Relaxed crystal structures

SrHfN2 (P63/mmc), relaxed in r2SCAN:
{"group": "P6_3/mmc", "cell": {"a": 3.327, "c": 11.826}, "sites": [["Hf", "2a", 0, 0, 0], ["Sr", "2d", "1/3", "2/3", 0.75], ["N", "4f", "1/3", "2/3", 0.0993]]}

CaHfN2 (P63mc), relaxed in r2SCAN:
{"group": "P6_3mc", "cell": {"a": 3.262, "c": 11.469}, "sites": [["N", "2a", 0, 0, 0], ["Hf", "2b", "1/3", "2/3", 0.1076], ["Ca", "2b", "1/3", "2/3", 0.3655], ["N", "2b", "1/3", "2/3", 0.7107]]}

NaHf2N3 (P-3m1), relaxed in r2SCAN:
{"group": "P-3m1", "cell": {"a": 3.238, "c": 8.315}, "sites": [["Na", "1a", 0, 0, 0], ["Hf", "2d", "1/3", "2/3", 0.3289], ["N", "1b", 0, 0, 0.5], ["N", "2d", "1/3", "2/3", 0.7877]]}
